Relaxed structures from a DFT study of these cases:
- a 3-atom Cu cluster on bare CoSi2(111), ending in a Si-Co-Si trilayer
- a 4-atom Cu cluster on bare CoSi2(111), ending in a Si-Co-Si trilayer
- a 5-atom Cu cluster on bare CoSi2(111), ending in a Si-Co-Si trilayer
- a 6-atom Cu cluster on bare CoSi2(111), ending in a Si-Co-Si trilayer

They can include metastable forms and reference structures, such as a clean host or a free molecule. Learned potentials proposed many of the starting structures, and made any amorphous part.

A slab (Co27Cu5Si54), relaxed in r2SCAN+rVV10 with the first 27 atoms held:
86
Lattice="11.2586 0 0 -5.6293 9.7502 0 0 0 26.1" pbc="T T F"
Si 0 0 2
Si 3.753 0 2
Si 7.506 0 2
Si -1.876 3.25 2
Si 1.876 3.25 2
Si 5.629 3.25 2
Si -3.753 6.5 2
Si 0 6.5 2
Si 3.753 6.5 2
Co 0 2.167 2.766
Co 3.753 2.167 2.766
Co 7.506 2.167 2.766
Co -1.876 5.417 2.766
Co 1.876 5.417 2.766
Co 5.629 5.417 2.766
Co -3.753 8.667 2.766
Co 0 8.667 2.766
Co 3.753 8.667 2.766
Si 1.876 1.083 3.532
Si 5.629 1.083 3.532
Si 9.382 1.083 3.532
Si 0 4.333 3.532
Si 3.753 4.333 3.532
Si 7.506 4.333 3.532
Si -1.876 7.584 3.532
Si 1.876 7.584 3.532
Si 5.629 7.584 3.532
Si 0.009 2.177 5.023
Si 3.749 2.17 5.035
Si 7.51 2.167 5.024
Si -1.865 5.422 5.022
Si 1.867 5.405 5.025
Si 5.627 5.423 5.026
Si -3.755 8.664 5.035
Si -0.006 8.664 5.027
Si 3.757 8.665 5.02
Co 9.394 1.09 5.833
Co 7.517 4.336 5.828
Co 1.874 7.574 5.821
Co 1.872 1.086 5.863
Co 5.634 1.082 5.869
Co -0.006 4.333 5.884
Co 3.748 4.341 5.863
Co -1.874 7.58 5.876
Co 5.62 7.584 5.885
Si 5.622 3.256 6.625
Si 1.884 9.745 6.624
Si 3.744 0.001 6.654
Si 1.879 3.249 6.679
Si -1.872 3.252 6.669
Si -3.754 6.511 6.665
Si -0.007 6.496 6.679
Si 3.748 6.493 6.681
Si -5.616 9.749 6.676
Si 9.396 1.087 8.042
Si 7.523 4.348 8.036
Si 1.869 7.579 8.028
Si 5.649 1.077 8.149
Si 1.864 1.08 8.157
Si -0.019 4.33 8.179
Si 3.747 4.343 8.154
Si -1.882 7.569 8.171
Si 5.621 7.585 8.171
Co 5.658 3.3 8.934
Co -0.014 0.023 9.026
Co 3.754 0.014 8.956
Co 1.886 3.247 8.989
Co 9.334 3.224 9.049
Co 0.028 6.518 9.018
Co 3.692 6.503 9.036
Co 7.498 6.477 9.001
Co 1.957 9.698 8.959
Si 3.729 2.173 9.618
Si -1.826 5.45 9.647
Si 5.554 5.487 9.624
Si -3.747 8.67 9.575
Si 7.454 2.119 9.668
Si 0.067 2.217 9.667
Si 1.855 5.329 9.683
Si 3.874 8.586 9.731
Si -0.086 8.681 9.669
Cu 9.416 1.067 10.44
Cu 7.459 4.364 10.43
Cu 1.856 7.577 10.43
Cu 5.592 2.412 11.133
Cu 6.872 0.284 11.176

A slab (Co27Cu5Si54), relaxed in r2SCAN+rVV10 with the first 27 atoms held:
86
Lattice="11.2586 0 0 -5.6293 9.7502 0 0 0 26.1" pbc="T T F"
Si 0 0 2
Si 3.753 0 2
Si 7.506 0 2
Si -1.876 3.25 2
Si 1.876 3.25 2
Si 5.629 3.25 2
Si -3.753 6.5 2
Si 0 6.5 2
Si 3.753 6.5 2
Co 0 2.167 2.766
Co 3.753 2.167 2.766
Co 7.506 2.167 2.766
Co -1.876 5.417 2.766
Co 1.876 5.417 2.766
Co 5.629 5.417 2.766
Co -3.753 8.667 2.766
Co 0 8.667 2.766
Co 3.753 8.667 2.766
Si 1.876 1.083 3.532
Si 5.629 1.083 3.532
Si 9.382 1.083 3.532
Si 0 4.333 3.532
Si 3.753 4.333 3.532
Si 7.506 4.333 3.532
Si -1.876 7.584 3.532
Si 1.876 7.584 3.532
Si 5.629 7.584 3.532
Si -0.002 2.168 5.034
Si 3.759 2.163 5.034
Si 7.508 2.162 5.033
Si -1.872 5.423 5.033
Si 1.872 5.416 5.025
Si 5.631 5.421 5.035
Si -3.746 8.662 5.033
Si -0.007 8.668 5.021
Si 3.755 8.669 5.023
Co 1.88 1.079 5.847
Co 3.75 4.335 5.846
Co 7.511 4.337 5.847
Co 1.869 7.588 5.818
Co 5.631 1.072 5.862
Co 9.384 1.077 5.869
Co 0 4.339 5.863
Co -1.869 7.584 5.867
Co 5.631 7.59 5.858
Si 5.635 3.246 6.635
Si 3.757 6.505 6.638
Si 0.007 0.003 6.682
Si 3.751 0.003 6.679
Si 7.508 0.008 6.677
Si -1.876 3.248 6.667
Si 1.873 3.242 6.652
Si -3.754 6.501 6.659
Si -0.003 6.496 6.677
Si 1.876 7.596 8.021
Si 1.876 1.077 8.136
Si 3.753 4.343 8.115
Si 7.512 4.329 8.141
Si 5.648 1.068 8.157
Si 9.376 1.074 8.162
Si -0.007 4.339 8.155
Si -1.863 7.581 8.164
Si 5.619 7.59 8.154
Co 5.639 3.244 8.931
Co 0.021 0.006 8.995
Co 3.748 0.011 8.99
Co 1.87 3.228 8.964
Co -1.874 3.252 8.97
Co 0.041 6.52 9.012
Co 3.715 6.532 8.956
Co 7.499 6.497 8.955
Co 1.877 9.708 9.018
Si 3.769 2.141 9.636
Si -0.015 2.159 9.629
Si 7.516 2.159 9.61
Si -1.875 5.424 9.603
Si 5.639 5.437 9.625
Si -3.742 8.657 9.616
Si 1.845 5.344 9.665
Si -0.07 8.704 9.703
Si 3.832 8.734 9.704
Cu 1.904 7.584 10.42
Cu 2.538 3.569 11.219
Cu 4.992 3.669 11.177
Cu 3.698 5.781 11.218
Cu 3.769 4.339 13.088

A slab (Co27Cu5Si54), relaxed in RPBE with the first 27 atoms held:
86
Lattice="11.2586 0 0 -5.6293 9.7502 0 0 0 26.1" pbc="T T F"
Si 0 0 2
Si 3.753 0 2
Si 7.506 0 2
Si -1.876 3.25 2
Si 1.876 3.25 2
Si 5.629 3.25 2
Si -3.753 6.5 2
Si 0 6.5 2
Si 3.753 6.5 2
Co 0 2.167 2.766
Co 3.753 2.167 2.766
Co 7.506 2.167 2.766
Co -1.876 5.417 2.766
Co 1.876 5.417 2.766
Co 5.629 5.417 2.766
Co -3.753 8.667 2.766
Co 0 8.667 2.766
Co 3.753 8.667 2.766
Si 1.876 1.083 3.532
Si 5.629 1.083 3.532
Si 9.382 1.083 3.532
Si 0 4.333 3.532
Si 3.753 4.333 3.532
Si 7.506 4.333 3.532
Si -1.876 7.584 3.532
Si 1.876 7.584 3.532
Si 5.629 7.584 3.532
Si -1.864 5.421 5.05
Si 0.007 2.177 5.05
Si 3.75 2.168 5.068
Si 7.511 2.168 5.061
Si 1.866 5.406 5.053
Si 5.626 5.423 5.057
Si -3.757 8.662 5.064
Si -0.007 8.665 5.06
Si 3.756 8.666 5.052
Co 1.87 1.084 5.93
Co 9.395 1.089 5.909
Co 3.748 4.342 5.933
Co 7.518 4.339 5.9
Co -1.874 7.578 5.946
Co 1.874 7.575 5.892
Co 5.635 1.082 5.95
Co -0.006 4.331 5.958
Co 5.618 7.583 5.962
Si 5.626 3.259 6.73
Si 1.888 9.745 6.736
Si 3.744 0 6.753
Si 1.88 3.246 6.776
Si -1.875 3.25 6.772
Si -3.754 6.511 6.767
Si -0.005 6.497 6.778
Si 3.745 6.494 6.782
Si -5.618 9.749 6.779
Si 1.868 7.582 8.146
Si 9.393 1.087 8.168
Si 7.524 4.35 8.155
Si 1.862 1.075 8.259
Si 5.66 1.077 8.274
Si -0.023 4.327 8.288
Si 3.75 4.342 8.259
Si -1.881 7.568 8.276
Si 5.617 7.587 8.284
Co 3.753 0.013 9.096
Co 1.891 3.24 9.128
Co 5.662 3.305 9.088
Co 1.967 9.691 9.13
Co -0.014 0.026 9.184
Co 9.326 3.221 9.215
Co 0.035 6.52 9.168
Co 3.679 6.5 9.187
Co 7.5 6.479 9.155
Si 0.075 2.225 9.841
Si 3.734 2.17 9.786
Si -1.815 5.457 9.818
Si 5.548 5.497 9.798
Si -3.744 8.67 9.753
Si -0.092 8.687 9.849
Si 7.435 2.11 9.88
Si 1.85 5.308 9.861
Si 3.892 8.573 9.929
Cu 9.43 1.071 10.688
Cu 7.465 4.381 10.669
Cu 1.855 7.555 10.671
Cu 6.85 0.279 11.438
Cu 5.552 2.451 11.391

A slab (Co27Cu5Si54), relaxed in RPBE with the first 27 atoms held:
86
Lattice="11.2586 0 0 -5.6293 9.7502 0 0 0 26.1" pbc="T T F"
Si 0 0 2
Si 3.753 0 2
Si 7.506 0 2
Si -1.876 3.25 2
Si 1.876 3.25 2
Si 5.629 3.25 2
Si -3.753 6.5 2
Si 0 6.5 2
Si 3.753 6.5 2
Co 0 2.167 2.766
Co 3.753 2.167 2.766
Co 7.506 2.167 2.766
Co -1.876 5.417 2.766
Co 1.876 5.417 2.766
Co 5.629 5.417 2.766
Co -3.753 8.667 2.766
Co 0 8.667 2.766
Co 3.753 8.667 2.766
Si 1.876 1.083 3.532
Si 5.629 1.083 3.532
Si 9.382 1.083 3.532
Si 0 4.333 3.532
Si 3.753 4.333 3.532
Si 7.506 4.333 3.532
Si -1.876 7.584 3.532
Si 1.876 7.584 3.532
Si 5.629 7.584 3.532
Si -0.003 2.169 5.064
Si 3.757 2.167 5.063
Si 7.506 2.165 5.063
Si -1.874 5.421 5.061
Si 1.874 5.414 5.057
Si 5.628 5.419 5.063
Si -3.749 8.663 5.063
Si -0.007 8.668 5.053
Si 3.756 8.669 5.055
Co 1.877 1.082 5.92
Co 5.63 1.074 5.937
Co 9.383 1.079 5.944
Co 0 4.338 5.941
Co 3.748 4.335 5.931
Co 7.509 4.336 5.923
Co -1.871 7.584 5.941
Co 1.871 7.587 5.896
Co 5.628 7.589 5.936
Si 0.005 0.003 6.789
Si 3.748 0.003 6.785
Si 7.507 0.006 6.781
Si 1.873 3.244 6.772
Si 5.633 3.247 6.755
Si 9.381 3.249 6.78
Si -0.002 6.497 6.784
Si 3.756 6.504 6.76
Si 7.503 6.5 6.775
Si 1.871 1.08 8.248
Si 3.751 4.346 8.246
Si 1.876 7.595 8.152
Si 5.647 1.069 8.271
Si 9.373 1.075 8.277
Si -0.007 4.341 8.274
Si 7.512 4.329 8.254
Si -1.866 7.58 8.276
Si 5.616 7.59 8.271
Co 3.74 0.014 9.146
Co 1.868 3.226 9.143
Co 5.637 3.245 9.108
Co -1.875 3.252 9.137
Co 3.714 6.534 9.148
Co 7.497 6.497 9.124
Co 0.021 0.009 9.155
Co 0.04 6.523 9.179
Co 1.874 9.709 9.182
Si 3.768 2.139 9.823
Si -0.023 2.159 9.828
Si 7.519 2.159 9.803
Si -1.878 5.427 9.798
Si 5.641 5.436 9.822
Si -3.743 8.655 9.81
Si 1.845 5.34 9.862
Si -0.088 8.713 9.889
Si 3.835 8.745 9.896
Cu 1.886 7.6 10.667
Cu 5.036 3.632 11.436
Cu 2.503 3.533 11.476
Cu 3.709 5.793 11.488
Cu 3.774 4.298 13.413

A slab (Co27Cu6Si54), relaxed in r2SCAN+rVV10 with the first 27 atoms held:
87
Lattice="11.2586 0 0 -5.6293 9.7502 0 0 0 26.1" pbc="T T F"
Si 0 0 2
Si 3.753 0 2
Si 7.506 0 2
Si -1.876 3.25 2
Si 1.876 3.25 2
Si 5.629 3.25 2
Si -3.753 6.5 2
Si 0 6.5 2
Si 3.753 6.5 2
Co 0 2.167 2.766
Co 3.753 2.167 2.766
Co 7.506 2.167 2.766
Co -1.876 5.417 2.766
Co 1.876 5.417 2.766
Co 5.629 5.417 2.766
Co -3.753 8.667 2.766
Co 0 8.667 2.766
Co 3.753 8.667 2.766
Si 1.876 1.083 3.532
Si 5.629 1.083 3.532
Si 9.382 1.083 3.532
Si 0 4.333 3.532
Si 3.753 4.333 3.532
Si 7.506 4.333 3.532
Si -1.876 7.584 3.532
Si 1.876 7.584 3.532
Si 5.629 7.584 3.532
Si -0.011 2.171 5.031
Si 7.503 2.179 5.03
Si -1.889 5.415 5.026
Si 1.876 5.425 5.032
Si 5.638 5.408 5.034
Si -3.748 8.658 5.039
Si 0.005 8.661 5.041
Si 3.746 8.666 5.025
Si 3.758 2.172 5.051
Co 5.64 1.089 5.85
Co 9.369 1.091 5.826
Co -0.017 4.339 5.817
Co 5.625 7.579 5.814
Co 1.863 1.084 5.864
Co 3.754 4.346 5.857
Co 7.509 4.334 5.88
Co -1.881 7.571 5.859
Co 1.883 7.586 5.879
Si 3.759 -0.001 6.579
Si 1.874 3.266 6.597
Si 5.619 3.254 6.644
Si 9.371 3.254 6.647
Si -0.003 6.511 6.64
Si 7.501 6.5 6.649
Si 5.611 9.746 6.608
Si 7.492 0.001 6.652
Si 3.748 6.5 6.657
Si 9.367 1.089 8.028
Si -0.024 4.351 8.017
Si 5.623 7.583 8.016
Si 1.845 1.085 8.136
Si 5.647 1.083 8.133
Si 3.747 4.353 8.142
Si -1.872 7.561 8.143
Si 7.517 4.335 8.17
Si 1.884 7.585 8.158
Co 3.763 0.001 8.874
Co 1.838 3.301 8.91
Co 7.515 0.026 9.009
Co -1.84 3.23 9.03
Co 5.605 3.243 8.963
Co 0 6.48 8.982
Co 3.804 6.507 9.019
Co 7.473 6.528 8.995
Co 5.547 9.704 8.961
Si -0.008 8.671 9.536
Si 0.039 2.128 9.649
Si 3.748 2.19 9.586
Si 7.435 2.219 9.632
Si 5.638 5.337 9.642
Si -1.935 5.453 9.621
Si 1.94 5.486 9.612
Si -3.695 8.688 9.624
Si 3.628 8.594 9.712
Cu 9.344 1.072 10.422
Cu 0.036 4.37 10.409
Cu 5.64 7.578 10.415
Cu 3.099 0.449 11.143
Cu 0.67 0.341 11.208
Cu 1.849 2.514 11.183

A slab (Co27Cu6Si54), relaxed in r2SCAN+rVV10 with the first 27 atoms held:
87
Lattice="11.2586 0 0 -5.6293 9.7502 0 0 0 26.1" pbc="T T F"
Si 0 0 2
Si 3.753 0 2
Si 7.506 0 2
Si -1.876 3.25 2
Si 1.876 3.25 2
Si 5.629 3.25 2
Si -3.753 6.5 2
Si 0 6.5 2
Si 3.753 6.5 2
Co 0 2.167 2.766
Co 3.753 2.167 2.766
Co 7.506 2.167 2.766
Co -1.876 5.417 2.766
Co 1.876 5.417 2.766
Co 5.629 5.417 2.766
Co -3.753 8.667 2.766
Co 0 8.667 2.766
Co 3.753 8.667 2.766
Si 1.876 1.083 3.532
Si 5.629 1.083 3.532
Si 9.382 1.083 3.532
Si 0 4.333 3.532
Si 3.753 4.333 3.532
Si 7.506 4.333 3.532
Si -1.876 7.584 3.532
Si 1.876 7.584 3.532
Si 5.629 7.584 3.532
Si -0.003 2.165 5.034
Si 3.752 2.165 5.025
Si 7.508 2.165 5.032
Si -1.878 5.425 5.047
Si 1.877 5.421 5.041
Si 5.625 5.421 5.041
Si -3.752 8.662 5.03
Si -0.004 8.663 5.03
Si 3.751 8.671 5.04
Co 1.877 1.078 5.823
Co 5.622 1.079 5.822
Co -0.002 4.334 5.847
Co 7.5 4.334 5.847
Co 9.378 1.09 5.865
Co 3.749 4.327 5.854
Co -1.881 7.597 5.87
Co 1.866 7.591 5.854
Co 5.632 7.59 5.855
Si 7.507 0.002 6.646
Si 11.243 0.001 6.646
Si -1.883 3.262 6.648
Si 1.863 3.255 6.627
Si 5.631 3.255 6.626
Si -0.007 6.5 6.642
Si 3.746 6.511 6.614
Si 7.499 6.5 6.641
Si 3.746 0.001 6.652
Si 1.869 1.071 8.025
Si 5.625 1.071 8.025
Si -0.002 4.331 8.133
Si 3.747 4.329 8.115
Si 7.499 4.331 8.133
Si 1.87 7.606 8.143
Si 5.624 7.605 8.144
Si 9.377 1.085 8.15
Si -1.881 7.61 8.163
Co 0.002 6.494 8.95
Co 3.744 6.51 8.922
Co 7.49 6.495 8.948
Co 0.015 0.023 8.989
Co 7.476 0.024 8.988
Co 3.746 0.051 9.035
Co 1.844 3.213 8.967
Co 5.649 3.213 8.966
Co -1.882 3.282 8.966
Si 3.746 2.222 9.633
Si -1.888 5.442 9.571
Si 1.844 5.429 9.607
Si 5.64 5.43 9.603
Si -3.763 8.601 9.643
Si -0.012 8.601 9.644
Si 3.742 8.679 9.561
Si -0.112 2.2 9.654
Si 7.6 2.202 9.654
Cu 1.816 1.098 10.418
Cu 5.675 1.098 10.417
Cu 2.482 3.6 11.223
Cu 5.009 3.601 11.222
Cu 3.744 5.715 11.155
Cu 3.746 4.337 13.074

A slab (Co27Cu6Si54), relaxed in r2SCAN+rVV10 with the first 27 atoms held:
87
Lattice="11.2586 0 0 -5.6293 9.7502 0 0 0 26.1" pbc="T T F"
Si 0 0 2
Si 3.753 0 2
Si 7.506 0 2
Si -1.876 3.25 2
Si 1.876 3.25 2
Si 5.629 3.25 2
Si -3.753 6.5 2
Si 0 6.5 2
Si 3.753 6.5 2
Co 0 2.167 2.766
Co 3.753 2.167 2.766
Co 7.506 2.167 2.766
Co -1.876 5.417 2.766
Co 1.876 5.417 2.766
Co 5.629 5.417 2.766
Co -3.753 8.667 2.766
Co 0 8.667 2.766
Co 3.753 8.667 2.766
Si 1.876 1.083 3.532
Si 5.629 1.083 3.532
Si 9.382 1.083 3.532
Si 0 4.333 3.532
Si 3.753 4.333 3.532
Si 7.506 4.333 3.532
Si -1.876 7.584 3.532
Si 1.876 7.584 3.532
Si 5.629 7.584 3.532
Si -0.014 2.166 5.036
Si 3.761 2.179 5.036
Si 7.512 2.181 5.022
Si -1.891 5.414 5.022
Si 1.883 5.422 5.027
Si 5.64 5.404 5.022
Si -3.744 8.653 5.036
Si 0.003 8.659 5.027
Si 3.745 8.668 5.027
Co 5.64 1.091 5.816
Co -0.012 4.338 5.817
Co 5.632 7.57 5.816
Co 1.877 1.083 5.861
Co 9.369 1.088 5.874
Co 3.765 4.342 5.874
Co 7.506 4.333 5.888
Co -1.874 7.569 5.874
Co 1.877 7.583 5.885
Si 1.879 3.262 6.612
Si -1.867 9.742 6.612
Si 5.618 9.746 6.612
Si 9.377 3.247 6.678
Si 5.629 3.256 6.678
Si -3.748 6.497 6.677
Si 0.002 6.502 6.674
Si 3.75 6.501 6.674
Si 1.877 9.747 6.674
Si 5.646 1.083 8.023
Si -0.007 4.346 8.023
Si 5.623 7.569 8.023
Si 1.877 1.083 8.143
Si 9.365 1.08 8.165
Si 3.76 4.35 8.165
Si 7.507 4.333 8.183
Si -1.864 7.569 8.165
Si 1.877 7.583 8.174
Co 3.809 0.015 8.922
Co 1.836 3.29 8.922
Co 5.615 9.694 8.922
Co 7.47 0.025 9.02
Co 5.621 3.211 9.021
Co -1.837 3.261 9.021
Co -0.003 6.455 9.02
Co 3.794 6.519 9.02
Co 7.478 6.527 9.021
Si -0.03 2.081 9.645
Si 3.695 2.235 9.645
Si 1.939 5.473 9.634
Si 0.019 8.585 9.633
Si -3.664 8.683 9.644
Si 3.673 8.691 9.634
Si 7.56 2.204 9.656
Si -1.935 5.445 9.657
Si 5.635 5.351 9.656
Cu 5.609 1.063 10.424
Cu 0.028 4.324 10.423
Cu 5.623 7.611 10.424
Cu 0.723 0.274 11.198
Cu 3.155 0.489 11.198
Cu 1.753 2.487 11.198

A slab (Co27Cu6Si54), relaxed in r2SCAN+rVV10 with the first 27 atoms held:
87
Lattice="11.2586 0 0 -5.6293 9.7502 0 0 0 26.1" pbc="T T F"
Si 0 0 2
Si 3.753 0 2
Si 7.506 0 2
Si -1.876 3.25 2
Si 1.876 3.25 2
Si 5.629 3.25 2
Si -3.753 6.5 2
Si 0 6.5 2
Si 3.753 6.5 2
Co 0 2.167 2.766
Co 3.753 2.167 2.766
Co 7.506 2.167 2.766
Co -1.876 5.417 2.766
Co 1.876 5.417 2.766
Co 5.629 5.417 2.766
Co -3.753 8.667 2.766
Co 0 8.667 2.766
Co 3.753 8.667 2.766
Si 1.876 1.083 3.532
Si 5.629 1.083 3.532
Si 9.382 1.083 3.532
Si 0 4.333 3.532
Si 3.753 4.333 3.532
Si 7.506 4.333 3.532
Si -1.876 7.584 3.532
Si 1.876 7.584 3.532
Si 5.629 7.584 3.532
Si 0.008 2.177 5.026
Si 3.764 2.16 5.022
Si 7.491 2.175 5.022
Si -1.874 5.415 5.034
Si 1.871 5.405 5.026
Si 5.636 5.391 5.029
Si -3.727 8.673 5.029
Si -0.014 8.675 5.023
Si 3.749 8.669 5.038
Co 1.89 1.093 5.849
Co 9.37 1.097 5.832
Co 3.751 4.316 5.849
Co 1.858 7.586 5.832
Co 5.648 7.572 5.82
Co 5.63 1.083 5.865
Co 0.006 4.33 5.892
Co 7.506 4.327 5.88
Co -1.871 7.586 5.881
Si 0.012 0.007 6.57
Si 7.491 0.008 6.648
Si 3.753 6.486 6.57
Si 3.755 0.005 6.681
Si 1.882 3.247 6.685
Si 5.626 3.245 6.681
Si -1.874 3.268 6.677
Si -3.733 6.488 6.657
Si -0.014 6.489 6.677
Si 9.384 1.109 8.047
Si 1.855 7.569 8.047
Si 1.887 1.091 8.131
Si 3.751 4.321 8.131
Si 5.651 7.571 8.051
Si 5.636 1.079 8.155
Si 0.003 4.332 8.189
Si 7.516 4.329 8.174
Si -1.868 7.576 8.174
Co 3.756 6.512 8.857
Co 5.621 9.741 8.857
Co 3.751 0.016 8.999
Co 1.897 3.238 9.013
Co 5.615 3.244 8.999
Co 9.39 3.213 9.021
Co 0.036 6.511 9.021
Co 7.483 6.513 8.983
Co 1.883 9.746 9.003
Si 3.755 8.666 9.394
Si 3.763 2.161 9.618
Si -1.876 5.416 9.57
Si 0.069 2.201 9.69
Si 7.438 2.212 9.658
Si 1.881 5.34 9.69
Si 5.643 5.333 9.668
Si -3.674 8.697 9.668
Si -0.073 8.702 9.658
Cu 9.354 1.105 10.494
Cu 1.843 7.597 10.494
Cu 5.75 7.514 10.58
Cu 0.283 0.146 11.184
Cu 3.768 6.183 11.185
Cu 3.844 8.614 11.675

A slab (Co27Cu6Si54), relaxed in r2SCAN+rVV10 with the first 27 atoms held:
87
Lattice="11.2586 0 0 -5.6293 9.7502 0 0 0 26.1" pbc="T T F"
Si 0 0 2
Si 3.753 0 2
Si 7.506 0 2
Si -1.876 3.25 2
Si 1.876 3.25 2
Si 5.629 3.25 2
Si -3.753 6.5 2
Si 0 6.5 2
Si 3.753 6.5 2
Co 0 2.167 2.766
Co 3.753 2.167 2.766
Co 7.506 2.167 2.766
Co -1.876 5.417 2.766
Co 1.876 5.417 2.766
Co 5.629 5.417 2.766
Co -3.753 8.667 2.766
Co 0 8.667 2.766
Co 3.753 8.667 2.766
Si 1.876 1.083 3.532
Si 5.629 1.083 3.532
Si 9.382 1.083 3.532
Si 0 4.333 3.532
Si 3.753 4.333 3.532
Si 7.506 4.333 3.532
Si -1.876 7.584 3.532
Si 1.876 7.584 3.532
Si 5.629 7.584 3.532
Si -0.001 2.161 5.024
Si 3.747 2.165 5.032
Si 7.509 2.168 5.034
Si -1.882 5.423 5.021
Si 1.878 5.421 5.024
Si 5.635 5.411 5.026
Si -3.741 8.667 5.024
Si -0.005 8.66 5.033
Si 3.749 8.669 5.026
Co 5.626 1.08 5.847
Co -0.006 4.338 5.819
Co 5.637 7.584 5.818
Co 1.872 1.076 5.869
Co 9.386 1.081 5.876
Co 3.754 4.337 5.856
Co 7.512 4.339 5.873
Co -1.878 7.578 5.877
Co 1.875 7.583 5.87
Si 1.877 3.244 6.639
Si -0.001 0.002 6.681
Si 3.755 0.002 6.671
Si 7.5 0.004 6.674
Si 5.635 3.244 6.652
Si 9.377 3.244 6.672
Si -3.75 6.497 6.683
Si 0.002 6.506 6.672
Si 3.753 6.505 6.652
Si -0.007 4.327 8.023
Si 5.632 7.59 8.026
Si 5.631 1.079 8.135
Si 3.747 4.338 8.124
Si 1.859 1.08 8.163
Si 9.392 1.085 8.166
Si 7.525 4.335 8.165
Si -1.878 7.572 8.172
Si 1.879 7.586 8.161
Co 3.758 0.01 8.978
Co 7.491 0.005 8.986
Co 5.639 3.23 8.964
Co -1.847 3.267 9.01
Co 1.836 3.265 8.957
Co 0.007 6.461 9.002
Co 3.798 6.534 8.985
Co 7.466 6.518 9.026
Co 5.631 9.7 9.027
Si 3.73 2.145 9.628
Si 7.523 2.159 9.606
Si -0.008 8.659 9.598
Si -0.018 2.078 9.657
Si 5.67 5.342 9.661
Si -1.935 5.456 9.665
Si 1.93 5.486 9.653
Si -3.683 8.7 9.68
Si 3.684 8.734 9.683
Cu 0.016 4.314 10.42
Cu 5.61 7.585 10.432
Cu 4.927 3.553 11.213
Cu 2.467 3.701 11.219
Cu 3.856 5.785 11.252
Cu 3.741 4.327 13.108

A slab (Co27Cu6Si54), relaxed in RPBE with the first 27 atoms held:
87
Lattice="11.2586 0 0 -5.6293 9.7502 0 0 0 26.1" pbc="T T F"
Si 0 0 2
Si 3.753 0 2
Si 7.506 0 2
Si -1.876 3.25 2
Si 1.876 3.25 2
Si 5.629 3.25 2
Si -3.753 6.5 2
Si 0 6.5 2
Si 3.753 6.5 2
Co 0 2.167 2.766
Co 3.753 2.167 2.766
Co 7.506 2.167 2.766
Co -1.876 5.417 2.766
Co 1.876 5.417 2.766
Co 5.629 5.417 2.766
Co -3.753 8.667 2.766
Co 0 8.667 2.766
Co 3.753 8.667 2.766
Si 1.876 1.083 3.532
Si 5.629 1.083 3.532
Si 9.382 1.083 3.532
Si 0 4.333 3.532
Si 3.753 4.333 3.532
Si 7.506 4.333 3.532
Si -1.876 7.584 3.532
Si 1.876 7.584 3.532
Si 5.629 7.584 3.532
Si -0.007 2.163 5.065
Si 3.753 2.175 5.065
Si 7.513 2.179 5.052
Si -1.891 5.417 5.052
Si 1.883 5.421 5.059
Si 5.636 5.404 5.052
Si -3.746 8.662 5.065
Si 0 8.659 5.059
Si 3.746 8.671 5.059
Co 1.876 1.083 5.947
Co 5.638 1.089 5.886
Co 9.374 1.088 5.948
Co -0.009 4.338 5.886
Co 3.761 4.338 5.948
Co -1.877 7.574 5.948
Co 5.63 7.573 5.886
Co 7.506 4.333 5.965
Co 1.876 7.583 5.959
Si 1.877 3.259 6.744
Si -1.869 9.745 6.744
Si 5.621 9.747 6.744
Si -1.876 3.248 6.782
Si 5.627 3.251 6.782
Si -3.752 6.502 6.782
Si 0 6.502 6.778
Si 3.751 6.5 6.778
Si 1.878 9.749 6.778
Si 5.641 1.079 8.141
Si -0.002 4.345 8.141
Si 5.62 7.576 8.141
Si 1.876 1.083 8.274
Si 9.374 1.081 8.28
Si 3.755 4.341 8.28
Si 7.506 4.333 8.298
Si -1.871 7.577 8.28
Si 1.876 7.583 8.287
Co 3.813 0.018 9.11
Co 1.831 3.293 9.11
Co 5.614 9.689 9.11
Co 7.468 0.029 9.171
Co 5.62 3.199 9.176
Co -1.827 3.267 9.176
Co -0.006 6.453 9.171
Co 3.797 6.519 9.171
Co 7.466 6.534 9.176
Si 7.58 2.213 9.835
Si 5.633 5.329 9.835
Si -1.954 5.458 9.835
Si 1.946 5.485 9.831
Si 0.024 8.572 9.831
Si 3.659 8.693 9.831
Si -0.024 2.073 9.859
Si 3.684 2.235 9.859
Si -3.659 8.693 9.859
Cu 5.636 1.068 10.666
Cu 0.01 4.347 10.666
Cu 5.613 7.586 10.666
Cu 0.699 0.268 11.495
Cu 3.171 0.471 11.495
Cu 1.759 2.511 11.495
